Relaxed point defects in InPO4 (Imma)

Each is one defect in a periodic cell, named by the atoms that it adds and removes. Nearby atoms may have rearranged, and its site needn't be the most stable one. Unless it was free, the lattice is the bulk crystal's, which may come from another functional.

One O vacancy (In18O71P18, charge +2), loosely relaxed in r2SCAN+rVV10:
107
Lattice="10.9632 0 0 5.4816 -6.8941 9.9123 5.4816 -6.8941 -9.9123" pbc="T T T"
O 9.433 -6.95 -8.461
P 8.228 -7.967 -8.313
O 12.485 -6.971 -8.347
P 13.715 -7.976 -8.205
O 7.062 -6.921 -8.126
O 14.873 -6.903 -8.053
O 13.593 -8.807 -6.958
In 5.514 -6.893 -6.651
O 5.446 -4.779 -6.493
O 8.431 -4.979 -6.275
O 13.567 -5.005 -6.034
O 7.103 -6.887 -5.208
O 14.984 -6.927 -5.089
In 8.358 -8.682 -5.047
P 8.26 -5.814 -5.039
O 9.783 -10.316 -4.944
O 12.357 -10.309 -4.878
In 13.844 -8.764 -4.866
O 9.482 -6.819 -4.858
P 13.791 -5.895 -4.841
O 12.608 -6.949 -4.725
P 11.042 -10.321 -3.993
O 8.039 -4.976 -3.814
O 13.991 -5.163 -3.549
O 10.987 -4.731 -3.366
In 11.007 -6.875 -3.347
O 11.043 -9.038 -3.207
O 8.09 -8.817 -2.981
O 14.074 -8.623 -2.728
P 10.948 -3.41 -2.636
O 9.432 -6.92 -1.912
P 8.261 -7.963 -1.758
In 8.26 -5.059 -1.752
O 12.457 -6.886 -1.74
O 9.658 -3.42 -1.724
O 12.221 -3.35 -1.717
In 2.811 -1.808 -1.694
O 7.052 -6.929 -1.646
O 6.741 -3.506 -1.586
In 8.185 -1.836 -1.627
P 13.641 -7.889 -1.489
In 13.547 -4.997 -1.474
O 4.153 -3.513 -1.528
O 14.719 -6.801 -1.014
P 5.469 -3.494 -0.655
O 13.56 -11.87 -0.515
O 8.412 -8.762 -0.496
O 19.323 -11.933 -0.311
O 13.354 -8.78 -0.305
In 5.639 -6.889 -0.135
O 16.357 -11.625 0.047
O 16.438 -9.004 -0.033
In 5.511 -0.019 0.017
O 5.451 -4.787 0.147
O 5.482 -2.181 0.086
O 8.443 -5.116 0.343
O 2.539 -1.882 0.356
O 8.407 -1.903 0.46
O 12.871 -4.723 0.609
P 16.37 -10.296 0.767
In 13.784 -11.991 1.548
O 12.152 -10.561 1.534
O 7.019 -6.904 1.464
O 15.059 -10.226 1.623
In 8.182 -8.773 1.569
P 8.244 -5.888 1.607
O 9.604 -10.392 1.735
O 17.654 -10.315 1.692
In 19.069 -11.995 1.785
In 13.368 -8.794 1.752
O 9.417 -6.931 1.836
O 12.369 -6.794 1.919
P 12.773 -5.285 1.975
P 10.943 -10.474 2.524
O 8.08 -5.024 2.824
O 11.37 -4.719 2.826
O 2.951 -1.954 2.803
O 13.901 -5.031 2.918
O 11.069 -2.155 3.044
O 11.204 -9.124 3.197
In 10.846 -7.108 3.427
O 8.148 -8.776 3.67
O 13.976 -8.646 3.697
P 11.133 -3.428 3.812
O 9.84 -3.665 4.616
O 12.494 -6.859 4.771
O 12.345 -3.453 4.772
P 8.193 -7.998 4.947
O 9.397 -6.937 4.87
In 8.163 -5.112 4.9
P 13.687 -7.888 4.973
O 7.002 -6.975 5.085
In 13.804 -5.016 5.073
O 14.872 -6.864 5.201
O 8.389 -8.871 6.147
O 13.45 -8.754 6.173
O 16.395 -9.029 6.472
O 5.541 -4.751 6.643
In 16.448 -6.903 6.659
O 8.524 -4.988 6.942
O 13.524 -4.961 7.121
O 7.118 -6.854 7.995
O 14.895 -6.865 8.139
P 8.305 -5.82 8.18
P 13.707 -5.833 8.337
O 9.482 -6.86 8.389
O 12.512 -6.877 8.452

One O vacancy (In18O71P18, charge +1, atomic moments summing to 0.6 μB), loosely relaxed in r2SCAN+rVV10:
107
Lattice="10.9632 0 0 5.4816 -6.8941 9.9123 5.4816 -6.8941 -9.9123" pbc="T T T"
In 10.977 -6.912 -9.883
O 9.433 -6.855 -8.437
O 12.529 -6.947 -8.393
P 13.721 -7.977 -8.252
P 8.251 -7.886 -8.282
O 7.068 -6.858 -8.11
O 14.91 -6.943 -8.09
O 8.449 -8.753 -7.066
O 13.569 -8.826 -7.018
O 5.592 -4.827 -6.676
In 5.519 -6.908 -6.649
O 8.457 -4.963 -6.198
O 13.612 -5.003 -6.115
O 7.075 -6.874 -5.18
O 14.96 -6.92 -5.125
O 9.751 -10.312 -4.958
In 13.789 -8.751 -4.954
In 8.309 -8.687 -4.993
P 8.237 -5.812 -4.983
O 12.329 -10.331 -4.896
P 13.77 -5.876 -4.898
O 12.571 -6.908 -4.779
O 9.445 -6.836 -4.811
P 11.017 -10.332 -4.013
O 8.003 -5.004 -3.739
O 13.961 -5.111 -3.624
O 10.989 -4.745 -3.368
In 10.976 -6.884 -3.336
O 11.006 -9.049 -3.226
O 7.963 -8.777 -2.937
O 14.02 -8.675 -2.869
P 10.922 -3.436 -2.622
O 9.376 -6.923 -1.902
O 12.469 -6.909 -1.81
P 8.2 -7.962 -1.69
In 8.182 -5.098 -1.659
O 9.631 -3.463 -1.72
O 12.2 -3.37 -1.703
In 2.765 -1.807 -1.66
P 13.681 -7.908 -1.619
O 6.706 -3.509 -1.559
In 8.168 -1.865 -1.647
In 13.556 -5.02 -1.534
O 4.123 -3.499 -1.499
O 7.007 -6.948 -1.437
O 14.787 -6.809 -1.282
P 5.437 -3.496 -0.618
O 8.476 -8.814 -0.482
O 13.503 -11.883 -0.447
O 19.409 -11.946 -0.373
O 13.457 -8.793 -0.424
O 16.457 -11.674 -0.076
O 16.543 -9.101 -0.14
In 16.421 -6.955 0.083
O 5.464 -2.177 0.116
O 5.426 -4.783 0.18
O 8.483 -5.087 0.417
O 8.416 -1.916 0.424
O 2.559 -1.83 0.403
O 12.875 -4.756 0.571
P 16.481 -10.374 0.681
O 7.063 -6.917 1.501
In 13.697 -11.858 1.637
O 17.759 -10.385 1.61
O 15.202 -10.305 1.589
In 8.233 -8.78 1.584
In 13.887 -8.508 1.622
In 19.219 -11.986 1.709
O 9.728 -10.342 1.685
O 12.304 -10.177 1.721
P 8.267 -5.898 1.658
O 9.449 -6.937 1.874
O 12.348 -6.786 1.928
P 12.745 -5.282 1.952
P 11.019 -10.37 2.586
O 11.356 -4.691 2.789
O 8.089 -5.043 2.881
O 13.877 -5.005 2.893
O 11.067 -2.148 3.036
In 10.894 -7.196 3.438
O 10.918 -9.231 3.577
O 8.025 -8.783 3.687
O 13.833 -8.715 3.711
P 11.126 -3.429 3.795
O 9.832 -3.656 4.6
O 9.384 -6.963 4.85
O 12.489 -6.845 4.802
O 12.335 -3.463 4.758
P 8.171 -8.006 4.955
P 13.658 -7.915 4.97
In 8.197 -5.116 4.955
In 13.81 -5.038 5.033
O 7.001 -6.954 5.123
O 14.872 -6.911 5.153
O 8.364 -8.86 6.172
O 13.421 -8.761 6.183
O 16.367 -9.051 6.489
In 16.437 -6.922 6.636
O 5.498 -4.763 6.62
O 8.479 -4.977 7.007
O 13.506 -4.999 7.079
O 7.067 -6.851 8.038
O 14.883 -6.906 8.087
P 8.255 -5.82 8.241
P 13.71 -5.862 8.297
O 9.436 -6.86 8.423
O 12.513 -6.89 8.455

One P vacancy (In18O72P17, charge -5), loosely relaxed in r2SCAN+rVV10:
107
Lattice="10.9632 0 0 5.4816 -6.8941 9.9123 5.4816 -6.8941 -9.9123" pbc="T T T"
O 12.525 -6.868 -8.457
O 9.408 -6.783 -8.465
P 13.705 -7.892 -8.26
P 8.223 -7.788 -8.261
O 14.885 -6.867 -8.062
O 7.039 -6.781 -8.056
O 13.457 -8.725 -7.031
O 8.464 -8.645 -7.037
O 16.398 -9.022 -6.712
In 5.481 -6.874 -6.572
O 5.246 -4.811 -6.41
O 13.357 -4.989 -6.181
O 8.308 -4.993 -6.114
O 7.014 -6.939 -5.087
O 14.785 -6.858 -5.149
O 17.72 -10.246 -4.999
In 8.359 -8.759 -4.934
In 13.526 -8.667 -4.918
P 8.139 -5.838 -4.89
P 13.638 -5.794 -4.949
O 15.181 -9.973 -4.732
O 9.383 -6.806 -4.731
O 12.423 -6.799 -4.742
P 10.906 -10.385 -4.189
O 13.876 -4.955 -3.723
O 10.705 -8.975 -3.639
O 7.882 -5.059 -3.627
O 10.98 -4.656 -3.376
In 10.915 -6.82 -3.211
O 11.23 -2.082 -2.961
O 13.38 -9.026 -2.883
O 8.001 -8.772 -2.88
P 11.024 -3.493 -2.415
O 14.93 -7.229 -2.01
O 6.746 -3.075 -1.883
O 12.484 -6.945 -1.83
O 9.306 -6.827 -1.846
P 13.645 -8.078 -1.72
In 2.601 -1.865 -1.678
In 8.402 -1.773 -1.69
P 8.165 -7.914 -1.649
In 13.88 -5.228 -1.623
O 9.707 -3.512 -1.584
O 4.206 -3.35 -1.609
O 6.937 -6.959 -1.473
In 7.95 -5.015 -1.503
O 12.295 -3.659 -1.488
P 5.573 -3.3 -0.864
O 13.622 -11.887 -0.496
O 19.538 -11.886 -0.424
O 16.537 -9.218 -0.395
O 8.49 -8.737 -0.437
O 13.655 -8.711 -0.383
O 5.942 -4.679 -0.341
O 16.685 -11.708 -0.203
In 16.185 -7.017 -0.009
O 5.532 -2.13 0.103
O 14.438 -5.736 0.216
O 8.473 -1.827 0.422
O 2.5 -1.75 0.427
O 8.642 -4.895 0.464
P 16.522 -10.377 0.554
O 7.118 -6.751 1.228
O 15.367 -10.505 1.537
O 17.821 -10.264 1.474
O 11.748 -7.613 1.464
P 8.225 -5.754 1.65
In 19.187 -11.866 1.653
In 13.704 -11.656 1.651
In 8.221 -8.592 1.65
In 13.712 -7.316 1.654
O 12.042 -10.501 1.762
O 9.588 -10.261 1.829
O 15.672 -7.62 1.841
O 9.331 -6.753 2.07
P 10.889 -10.373 2.747
O 7.808 -4.897 2.837
O 12.98 -5.735 3.089
In 11.225 -7.01 3.311
O 10.507 -4.679 3.637
O 10.875 -9.214 3.695
O 7.954 -8.735 3.738
O 13.76 -8.711 3.688
P 10.875 -3.302 4.163
O 9.509 -6.957 4.773
In 8.497 -5.014 4.806
O 4.151 -3.655 4.799
In 13.532 -5.227 4.93
O 6.74 -3.512 4.889
P 13.768 -8.078 5.024
P 8.281 -7.913 4.95
O 14.928 -6.944 5.135
O 7.141 -6.825 5.149
O 12.483 -7.229 5.313
O 14.036 -9.026 6.187
O 8.447 -8.771 6.181
In 5.534 -6.82 6.516
O 5.469 -4.657 6.683
O 8.568 -5.06 6.93
O 13.534 -4.953 7.031
O 7.064 -6.804 8.035
O 14.987 -6.799 8.045
P 8.309 -5.837 8.193
P 13.773 -5.794 8.255
O 9.432 -6.94 8.391
O 12.625 -6.858 8.453
In 10.966 -6.875 9.876

One P vacancy (In18O72P17, charge -4, atomic moments summing to 0.8 μB), loosely relaxed in r2SCAN+rVV10:
107
Lattice="10.9632 0 0 5.4816 -6.8941 9.9123 5.4816 -6.8941 -9.9123" pbc="T T T"
O 12.523 -6.869 -8.456
O 9.409 -6.781 -8.465
P 13.705 -7.895 -8.261
P 8.223 -7.788 -8.261
O 14.888 -6.869 -8.065
O 7.038 -6.78 -8.056
O 13.463 -8.725 -7.029
O 8.466 -8.649 -7.04
O 16.397 -9.035 -6.717
In 5.482 -6.878 -6.576
O 5.29 -4.804 -6.432
O 13.393 -4.987 -6.167
O 8.314 -4.977 -6.119
O 7.025 -6.935 -5.098
O 14.812 -6.86 -5.134
O 17.74 -10.26 -5.025
In 8.379 -8.749 -4.937
In 13.546 -8.67 -4.908
P 8.146 -5.828 -4.9
P 13.664 -5.793 -4.932
O 15.19 -9.984 -4.733
O 9.392 -6.793 -4.74
O 12.451 -6.808 -4.73
P 10.908 -10.387 -4.196
O 10.707 -8.973 -3.658
O 13.896 -4.962 -3.701
O 7.885 -5.05 -3.638
O 10.99 -4.652 -3.377
In 10.931 -6.813 -3.227
O 8.018 -8.782 -2.884
O 11.227 -2.079 -2.946
O 13.406 -9.014 -2.848
P 11.021 -3.494 -2.41
O 14.944 -7.203 -1.99
O 9.328 -6.834 -1.852
O 6.738 -3.088 -1.881
O 12.492 -6.93 -1.805
P 13.657 -8.052 -1.7
P 8.193 -7.926 -1.654
In 2.582 -1.854 -1.672
In 8.382 -1.775 -1.702
In 13.886 -5.208 -1.587
O 9.69 -3.51 -1.599
O 4.187 -3.364 -1.584
O 6.966 -6.966 -1.48
In 7.959 -5.015 -1.521
O 12.284 -3.67 -1.469
P 5.566 -3.31 -0.856
O 13.615 -11.87 -0.49
O 19.501 -11.883 -0.443
O 16.548 -9.193 -0.363
O 8.51 -8.74 -0.433
O 13.677 -8.661 -0.343
O 5.923 -4.699 -0.342
O 16.639 -11.701 -0.181
In 16.227 -7.015 -0.058
O 5.535 -2.142 0.108
O 14.447 -5.792 0.267
O 2.497 -1.755 0.431
O 8.467 -1.828 0.418
O 8.634 -4.913 0.461
P 16.513 -10.371 0.571
O 7.108 -6.765 1.249
O 15.338 -10.438 1.54
O 17.813 -10.278 1.492
O 11.724 -7.642 1.451
In 19.186 -11.885 1.651
In 13.705 -11.662 1.652
In 8.221 -8.608 1.651
In 13.712 -7.346 1.657
P 8.228 -5.765 1.651
O 12.073 -10.434 1.761
O 9.597 -10.275 1.809
O 15.701 -7.645 1.858
O 9.349 -6.767 2.051
P 10.897 -10.368 2.729
O 7.82 -4.915 2.842
O 12.964 -5.793 3.04
In 11.185 -7.013 3.365
O 13.734 -8.665 3.648
O 10.525 -4.699 3.64
O 10.863 -9.189 3.662
O 7.937 -8.738 3.736
P 10.881 -3.311 4.156
O 9.481 -6.965 4.781
In 8.49 -5.014 4.826
O 4.161 -3.667 4.778
In 13.526 -5.208 4.892
O 6.756 -3.51 4.903
P 13.755 -8.055 5.004
P 8.254 -7.926 4.957
O 14.919 -6.931 5.107
O 7.12 -6.833 5.155
O 12.468 -7.206 5.296
O 14.009 -9.018 6.151
O 8.43 -8.782 6.186
In 5.517 -6.813 6.53
O 5.458 -4.653 6.681
O 8.564 -5.052 6.942
O 13.514 -4.961 7.005
O 7.053 -6.791 8.044
O 14.958 -6.809 8.031
P 8.301 -5.829 8.204
P 13.746 -5.794 8.235
O 9.42 -6.936 8.402
O 12.598 -6.86 8.436
In 10.965 -6.879 9.878

One In vacancy (In17O72P18, charge -3), loosely relaxed in r2SCAN+rVV10:
107
Lattice="10.9632 0 0 5.4816 -6.8941 9.9123 5.4816 -6.8941 -9.9123" pbc="T T T"
O 12.517 -6.944 -8.456
O 9.411 -6.751 -8.467
P 13.705 -7.968 -8.261
P 8.223 -7.757 -8.265
O 14.892 -6.943 -8.066
O 7.036 -6.751 -8.059
O 13.477 -8.803 -7.033
O 8.462 -8.611 -7.042
O 16.459 -9.036 -6.68
In 5.503 -6.85 -6.596
O 5.363 -4.742 -6.412
O 8.425 -5.045 -6.167
O 13.418 -5.045 -6.181
O 7.024 -6.892 -5.092
O 14.864 -6.88 -5.145
O 15.169 -10.291 -4.969
In 8.231 -8.739 -4.972
In 13.682 -8.729 -4.947
P 8.216 -5.851 -4.934
P 13.672 -5.854 -4.947
O 12.488 -6.893 -4.757
O 9.404 -6.884 -4.727
P 10.964 -10.362 -4.028
O 7.99 -5.02 -3.699
O 13.888 -5.016 -3.721
O 10.974 -4.759 -3.367
O 10.947 -9.067 -3.253
In 10.966 -6.913 -3.245
O 7.98 -8.765 -2.884
O 13.877 -8.793 -2.907
P 10.965 -3.469 -2.585
O 9.37 -6.895 -1.838
O 12.523 -6.94 -1.813
O 9.677 -3.479 -1.684
O 12.248 -3.465 -1.671
In 8.247 -1.835 -1.663
P 13.721 -8.014 -1.611
P 8.195 -7.946 -1.64
O 14.918 -6.925 -1.555
In 8.128 -5.079 -1.617
In 13.72 -5.114 -1.619
O 4.197 -3.436 -1.619
O 6.759 -3.396 -1.645
In 2.734 -1.845 -1.647
O 7 -6.945 -1.407
P 5.482 -3.442 -0.712
O 13.51 -11.937 -0.452
O 19.477 -11.944 -0.427
O 8.493 -8.792 -0.437
O 13.626 -8.803 -0.389
O 16.568 -11.638 -0.201
O 16.575 -9.093 -0.124
In 16.426 -13.747 -0.017
O 5.563 -4.762 -0.001
In 16.288 -7.009 0.089
O 5.472 -2.145 0.073
O 8.476 -5.021 0.431
O 13.629 -4.915 0.417
O 8.453 -1.909 0.423
O 2.503 -1.715 0.424
P 16.506 -10.383 0.667
O 7.042 -6.895 1.434
O 17.825 -10.38 1.547
In 13.706 -11.607 1.647
O 12.045 -10.445 1.641
In 8.226 -8.737 1.647
O 14.97 -6.698 1.611
P 8.224 -5.877 1.646
In 19.186 -11.991 1.652
O 15.366 -10.443 1.654
O 12.444 -6.698 1.688
P 13.707 -5.831 1.65
O 9.586 -10.38 1.751
O 9.408 -6.893 1.858
P 10.907 -10.381 2.63
O 7.969 -5.021 2.86
O 13.783 -4.92 2.887
In 11.123 -7.005 3.208
O 10.883 -4.759 3.296
O 10.84 -9.091 3.42
O 7.954 -8.789 3.73
O 13.791 -8.804 3.691
P 10.965 -3.441 4.012
O 9.446 -6.942 4.7
P 13.69 -8.015 4.912
P 8.253 -7.945 4.933
O 12.493 -6.926 4.853
In 8.315 -5.077 4.908
In 13.693 -5.114 4.923
O 12.251 -3.438 4.919
O 4.199 -3.464 4.972
O 6.769 -3.477 4.982
O 7.077 -6.895 5.134
O 14.889 -6.94 5.115
O 8.469 -8.765 6.177
O 13.532 -8.792 6.209
In 16.446 -6.914 6.544
O 16.467 -9.067 6.554
O 5.474 -4.759 6.664
O 8.46 -5.024 6.991
O 13.525 -5.015 7.025
O 7.044 -6.884 8.025
O 14.925 -6.895 8.057
P 8.235 -5.852 8.228
P 13.741 -5.857 8.25
O 9.425 -6.894 8.389
O 12.548 -6.881 8.446

One In vacancy (In17O72P18, charge -2, atomic moments summing to 0.9 μB), loosely relaxed in r2SCAN+rVV10:
107
Lattice="10.9632 0 0 5.4816 -6.8941 9.9123 5.4816 -6.8941 -9.9123" pbc="T T T"
O 12.518 -6.94 -8.458
O 9.409 -6.759 -8.463
P 13.704 -7.965 -8.263
P 8.224 -7.768 -8.264
O 14.89 -6.941 -8.067
O 7.039 -6.76 -8.062
O 13.473 -8.803 -7.037
O 8.458 -8.628 -7.044
O 16.455 -9.037 -6.691
In 5.503 -6.85 -6.606
O 5.364 -4.745 -6.418
O 13.424 -5.057 -6.18
O 8.418 -5.003 -6.161
O 7.027 -6.872 -5.099
O 14.875 -6.892 -5.139
O 15.176 -10.31 -4.984
In 8.232 -8.712 -4.978
In 13.697 -8.739 -4.964
O 9.681 -10.338 -4.947
P 13.687 -5.86 -4.946
P 8.215 -5.829 -4.938
O 9.409 -6.86 -4.746
O 12.508 -6.905 -4.742
P 10.962 -10.35 -4.029
O 7.999 -5.004 -3.698
O 13.908 -5.02 -3.72
O 10.99 -4.752 -3.358
O 10.958 -9.057 -3.25
In 10.962 -6.904 -3.269
O 8.009 -8.77 -2.892
O 13.897 -8.806 -2.896
P 10.967 -3.457 -2.585
O 9.392 -6.897 -1.838
O 12.535 -6.932 -1.828
O 9.676 -3.468 -1.688
O 12.248 -3.441 -1.668
P 8.217 -7.95 -1.649
P 13.738 -7.969 -1.649
O 14.923 -6.905 -1.558
In 8.159 -5.076 -1.624
In 13.712 -5.077 -1.627
O 4.186 -3.432 -1.599
O 6.754 -3.417 -1.628
In 2.737 -1.819 -1.638
In 8.232 -1.844 -1.648
O 7.02 -6.94 -1.436
P 5.477 -3.443 -0.695
O 13.513 -11.898 -0.454
O 19.471 -11.955 -0.432
O 8.491 -8.786 -0.436
O 13.646 -8.777 -0.405
O 16.567 -11.64 -0.197
O 16.571 -9.095 -0.143
In 16.426 -13.744 -0.009
In 16.36 -7.003 0.044
O 5.522 -4.763 0.027
O 5.475 -2.144 0.08
O 8.467 -5.017 0.43
O 13.519 -5.013 0.427
O 8.455 -1.91 0.425
O 2.509 -1.733 0.429
P 16.501 -10.38 0.662
O 7.041 -6.889 1.445
O 17.818 -10.374 1.547
O 14.935 -6.821 1.51
In 19.185 -11.986 1.65
In 13.705 -11.627 1.649
O 15.348 -10.426 1.637
In 8.223 -8.74 1.648
P 8.224 -5.869 1.648
P 13.706 -5.914 1.649
O 12.06 -10.428 1.657
O 9.591 -10.374 1.752
O 12.48 -6.826 1.79
O 9.408 -6.889 1.851
P 10.91 -10.379 2.635
O 7.982 -5.017 2.866
O 13.89 -5.015 2.874
In 11.052 -7.001 3.252
O 10.927 -4.762 3.273
O 10.842 -9.095 3.44
O 7.954 -8.784 3.732
O 13.769 -8.783 3.706
P 10.972 -3.443 3.996
O 9.427 -6.939 4.731
P 13.674 -7.97 4.948
P 8.231 -7.95 4.945
O 12.489 -6.907 4.854
In 8.289 -5.073 4.919
In 13.697 -5.077 4.927
O 12.264 -3.431 4.899
O 6.771 -3.47 4.986
O 7.057 -6.896 5.137
O 14.878 -6.934 5.127
O 8.441 -8.77 6.188
O 13.514 -8.807 6.195
O 16.453 -9.058 6.548
In 16.451 -6.904 6.568
O 5.459 -4.751 6.657
O 8.452 -5.006 6.994
O 13.505 -5.022 7.02
O 7.041 -6.861 8.044
O 14.905 -6.907 8.041
P 13.726 -5.864 8.245
P 8.234 -5.83 8.235
O 9.422 -6.873 8.397
O 12.536 -6.893 8.437

One interstitial P atom (In18O72P19, charge +3), loosely relaxed in r2SCAN+rVV10:
109
Lattice="10.9632 0 0 5.4816 -6.8941 9.9123 5.4816 -6.8941 -9.9123" pbc="T T T"
O 9.309 -7.08 -8.589
O 12.495 -6.922 -8.438
P 13.689 -7.955 -8.274
P 8.154 -7.998 -8.19
O 6.97 -7.015 -8.118
O 14.881 -6.93 -8.095
O 8.393 -8.889 -7.032
O 13.485 -8.794 -7.046
O 16.462 -9.05 -6.693
In 16.4 -6.891 -6.583
O 5.494 -4.751 -6.53
O 8.485 -5.077 -6.239
O 13.435 -5.039 -6.249
O 7.054 -6.881 -5.155
O 14.851 -6.882 -5.141
In 13.667 -8.736 -4.975
P 8.261 -5.868 -4.981
P 13.67 -5.838 -5.013
O 9.668 -10.344 -4.902
O 12.225 -10.344 -4.912
In 8.203 -8.743 -4.914
O 9.437 -6.909 -4.78
O 12.494 -6.848 -4.734
P 10.952 -10.343 -3.988
O 13.946 -4.909 -3.853
O 8.107 -4.993 -3.765
In 10.953 -6.939 -3.264
O 10.96 -9.054 -3.205
O 11.189 -4.74 -3.096
O 11.176 -2.155 -3.099
O 8.026 -8.817 -2.869
O 13.88 -8.789 -2.89
P 10.914 -3.448 -2.419
In 13.873 -5.163 -1.864
In 2.916 -1.734 -1.863
O 9.395 -6.908 -1.832
O 12.554 -6.877 -1.803
P 8.223 -7.964 -1.657
In 8.142 -5.095 -1.675
O 6.711 -3.451 -1.655
O 4.131 -3.45 -1.652
In 8.142 -1.806 -1.678
P 13.7 -7.98 -1.65
O 9.612 -3.452 -1.621
O 14.922 -6.96 -1.474
O 7.013 -6.937 -1.515
O 12.221 -3.443 -1.224
P 5.447 -3.45 -0.734
O 13.469 -11.893 -0.414
O 19.374 -11.905 -0.424
O 8.418 -8.784 -0.423
O 13.474 -8.795 -0.416
O 16.384 -11.642 -0.059
O 16.389 -9.047 -0.063
In 16.49 -13.754 -0.006
In 5.524 -6.934 -0.005
O 5.374 -4.759 0.005
O 5.375 -2.141 0.007
O 8.382 -5.009 0.396
O 13.326 -4.758 0.447
O 2.369 -2.137 0.449
O 8.387 -1.888 0.392
P 12.259 -3.446 0.456
P 16.414 -10.343 0.717
O 14.784 -6.712 1.319
O 7.01 -6.872 1.474
In 13.673 -11.962 1.635
In 19.185 -11.956 1.622
O 15.125 -10.341 1.623
O 17.711 -10.344 1.592
In 8.221 -8.731 1.622
In 13.666 -8.724 1.635
P 8.203 -5.839 1.641
O 9.671 -10.344 1.708
O 12.238 -10.345 1.692
P 13.631 -5.794 1.72
O 9.397 -6.862 1.819
O 12.446 -6.774 1.793
P 10.955 -10.344 2.61
O 7.998 -5.001 2.869
O 13.874 -4.903 2.878
O 10.978 -4.742 3.219
In 10.915 -6.901 3.332
O 10.976 -9.041 3.38
O 7.955 -8.751 3.662
O 13.966 -8.715 3.671
P 10.947 -3.449 4.011
O 9.371 -6.915 4.778
O 12.535 -6.911 4.754
P 8.185 -7.953 4.9
P 13.741 -7.924 4.93
In 8.187 -5.058 4.939
O 9.656 -3.449 4.898
O 12.224 -3.449 4.932
In 13.684 -5.05 4.996
O 14.918 -6.883 5.132
O 7.01 -6.942 5.176
O 8.449 -8.887 6.059
O 13.586 -8.8 6.145
In 5.471 -6.853 6.647
O 5.479 -4.738 6.707
O 8.4 -5.001 7.024
O 13.507 -4.976 7.042
O 7.075 -6.915 8.106
O 14.875 -6.885 8.081
P 8.217 -5.811 8.263
P 13.702 -5.83 8.254
O 12.494 -6.858 8.394
O 9.439 -6.831 8.441

One interstitial P atom (In18O72P19, charge +2, atomic moments summing to 0.8 μB), loosely relaxed in r2SCAN+rVV10:
109
Lattice="10.9632 0 0 5.4816 -6.8941 9.9123 5.4816 -6.8941 -9.9123" pbc="T T T"
O 9.269 -7.108 -8.627
O 12.483 -6.926 -8.478
P 13.677 -7.95 -8.274
P 8.119 -8.018 -8.188
O 6.957 -7.001 -8.095
O 14.865 -6.92 -8.088
O 8.41 -8.843 -6.989
O 13.453 -8.777 -7.04
O 16.458 -9.046 -6.674
In 16.394 -6.882 -6.579
O 5.489 -4.747 -6.535
O 8.485 -5.09 -6.26
O 13.386 -5.058 -6.291
O 7.049 -6.878 -5.156
O 14.826 -6.885 -5.175
In 13.656 -8.727 -4.964
P 8.256 -5.865 -4.991
P 13.651 -5.835 -5.044
O 9.664 -10.337 -4.89
O 12.218 -10.334 -4.915
In 8.201 -8.735 -4.909
O 9.437 -6.898 -4.772
O 12.475 -6.845 -4.751
P 10.95 -10.336 -3.98
O 13.949 -4.904 -3.908
O 8.095 -4.988 -3.781
In 10.963 -6.909 -3.258
O 10.963 -9.043 -3.201
O 11.213 -4.722 -3.011
O 7.996 -8.829 -2.882
O 13.904 -8.722 -2.889
O 11.264 -2.16 -2.912
P 10.908 -3.461 -2.27
In 2.916 -1.848 -1.963
O 9.388 -6.926 -1.85
In 13.812 -5.02 -1.891
O 12.547 -6.834 -1.814
O 4.374 -3.531 -1.788
P 8.216 -7.977 -1.674
P 13.71 -7.9 -1.653
In 8.143 -5.115 -1.684
O 9.507 -3.448 -1.681
In 8.142 -1.789 -1.672
O 6.823 -3.453 -1.562
O 7.014 -6.954 -1.516
O 14.903 -6.861 -1.477
O 11.886 -3.592 -0.937
P 5.513 -3.474 -0.717
O 8.44 -8.82 -0.461
O 13.526 -11.914 -0.439
O 19.398 -11.885 -0.439
O 13.485 -8.727 -0.422
O 16.396 -11.654 -0.076
O 16.38 -9.041 -0.086
In 5.501 -6.9 -0.028
O 5.387 -2.165 0.024
O 5.45 -4.743 0.096
O 8.446 -5.009 0.388
O 8.419 -1.886 0.404
O 13.33 -4.762 0.533
O 2.262 -2.178 0.552
P 16.413 -10.345 0.686
P 12.163 -3.496 0.66
O 14.807 -6.728 1.35
O 7.035 -6.87 1.42
In 13.675 -11.981 1.607
In 19.165 -11.952 1.597
O 15.125 -10.352 1.6
O 17.71 -10.338 1.56
In 8.233 -8.731 1.571
In 13.687 -8.729 1.625
P 8.222 -5.838 1.622
O 9.679 -10.351 1.689
O 12.247 -10.348 1.688
P 13.657 -5.8 1.744
O 9.414 -6.864 1.805
O 12.474 -6.792 1.822
P 10.956 -10.345 2.598
O 7.988 -5.009 2.853
O 13.907 -4.944 2.929
O 10.973 -4.742 3.247
In 10.931 -6.903 3.321
O 10.97 -9.043 3.367
O 7.887 -8.692 3.58
O 13.976 -8.708 3.67
P 10.943 -3.446 4.031
O 9.352 -6.878 4.705
P 8.188 -7.941 4.832
O 12.541 -6.911 4.76
P 13.747 -7.925 4.933
In 8.175 -5.051 4.928
O 9.646 -3.438 4.906
O 12.22 -3.447 4.946
In 13.691 -5.052 5.015
O 7.013 -6.947 5.176
O 14.928 -6.894 5.155
O 8.542 -8.896 5.929
O 13.581 -8.8 6.144
In 5.495 -6.872 6.667
O 5.478 -4.737 6.705
O 8.431 -5 7.003
O 13.478 -4.966 7.045
O 7.082 -6.891 8.081
O 14.872 -6.871 8.071
P 8.244 -5.841 8.231
P 13.697 -5.823 8.252
O 9.448 -6.874 8.375
O 12.495 -6.847 8.405
In 10.962 -6.901 9.873
